Relaxed structures: SrSnF6

In SrSnF6, every Sn atom was replaced by Si, Zr, Hf or Pb. Each began in the structure of SrSnF6, and the atoms and the lattice relaxed within its symmetry.

SrSnF6 (R-3), relaxed in PBEsol (VASP):
{"group": "R-3", "cell": {"a": 6.178, "c": 15.16}, "sites": [["F", "18f", 0.0315, 0.5342, 0.2422], ["Sn", "3b", 0, 0, 0.5], ["Sr", "3a", 0, 0, 0]]}

SrSnF6 (R-3), relaxed in GAM (VASP):
{"group": "R-3", "cell": {"a": 6.243, "c": 15.313}, "sites": [["F", "18f", 0.0324, 0.5324, 0.242], ["Sn", "3b", 0, 0, 0.5], ["Sr", "3a", 0, 0, 0]]}

SrSnF6 (R-3), relaxed in r2SCAN (GPAW):
{"group": "R-3", "cell": {"a": 6.147, "c": 15.345}, "sites": [["F", "18f", 0.0325, 0.5258, 0.2409], ["Sn", "3b", 0, 0, 0.5], ["Sr", "3a", 0, 0, 0]]}

SrSiF6 (R-3), relaxed in PBEsol (VASP):
{"group": "R-3", "cell": {"a": 5.78, "c": 14.187}, "sites": [["F", "18f", 0.0565, 0.5067, 0.236], ["Si", "3b", 0, 0, 0.5], ["Sr", "3a", 0, 0, 0]]}

SrSiF6 (R-3), relaxed in GAM (VASP):
{"group": "R-3", "cell": {"a": 5.445, "c": 14.369}, "sites": [["F", "18f", 0.0153, 0.2633, 0.5687], ["Si", "3b", 0, 0, 0.5], ["Sr", "3a", 0, 0, 0]]}

SrZrF6 (R-3), relaxed in GAM (VASP):
{"group": "R-3", "cell": {"a": 6.303, "c": 15.451}, "sites": [["F", "18f", 0.0304, 0.505, 0.2424], ["Sr", "3a", 0, 0, 0], ["Zr", "3b", 0, 0, 0.5]]}

SrZrF6 (R-3), relaxed in r2SCAN (GPAW):
{"group": "R-3", "cell": {"a": 6.207, "c": 15.586}, "sites": [["F", "18f", 0.0292, 0.5283, 0.2415], ["Sr", "3a", 0, 0, 0], ["Zr", "3b", 0, 0, 0.5]]}

SrHfF6 (R-3), relaxed in GAM (VASP):
{"group": "R-3", "cell": {"a": 6.272, "c": 15.375}, "sites": [["F", "18f", 0.0322, 0.5267, 0.242], ["Hf", "3b", 0, 0, 0.5], ["Sr", "3a", 0, 0, 0]]}

SrHfF6 (R-3), relaxed in r2SCAN (GPAW):
{"group": "R-3", "cell": {"a": 6.203, "c": 15.553}, "sites": [["F", "18f", 0.0295, 0.5013, 0.2415], ["Hf", "3b", 0, 0, 0.5], ["Sr", "3a", 0, 0, 0]]}

SrPbF6 (R-3), relaxed in PBEsol (VASP):
{"group": "R-3", "cell": {"a": 6.311, "c": 15.48}, "sites": [["F", "18f", 0.0234, 0.5282, 0.2442], ["Pb", "3b", 0, 0, 0.5], ["Sr", "3a", 0, 0, 0]]}

SrPbF6 (R-3), relaxed in GAM (VASP):
{"group": "R-3", "cell": {"a": 6.379, "c": 15.659}, "sites": [["F", "18f", 0.0244, 0.5327, 0.244], ["Pb", "3b", 0, 0, 0.5], ["Sr", "3a", 0, 0, 0]]}

SrPbF6 (R-3), held on the lattice of SrSnF6, relaxed in PBEsol (VASP):
{"group": "R-3", "cell": {"a": 6.179, "c": 15.158}, "sites": [["F", "18f", 0.0276, 0.5921, 0.2452], ["Pb", "3b", 0, 0, 0.5], ["Sr", "3a", 0, 0, 0]]}

SrPbF6 (R-3), held on the lattice of SrSnF6, relaxed in GAM (VASP):
{"group": "R-3", "cell": {"a": 6.24, "c": 15.311}, "sites": [["F", "18f", 0.0287, 0.5949, 0.245], ["Pb", "3b", 0, 0, 0.5], ["Sr", "3a", 0, 0, 0]]}

SrPbF6 (R-3), held on the lattice of SrSnF6, relaxed in r2SCAN (GPAW):
{"group": "R-3", "cell": {"a": 6.125, "c": 15.331}, "sites": [["F", "18f", 0.0298, 0.4307, 0.2443], ["Pb", "3b", 0, 0, 0.5], ["Sr", "3a", 0, 0, 0]]}
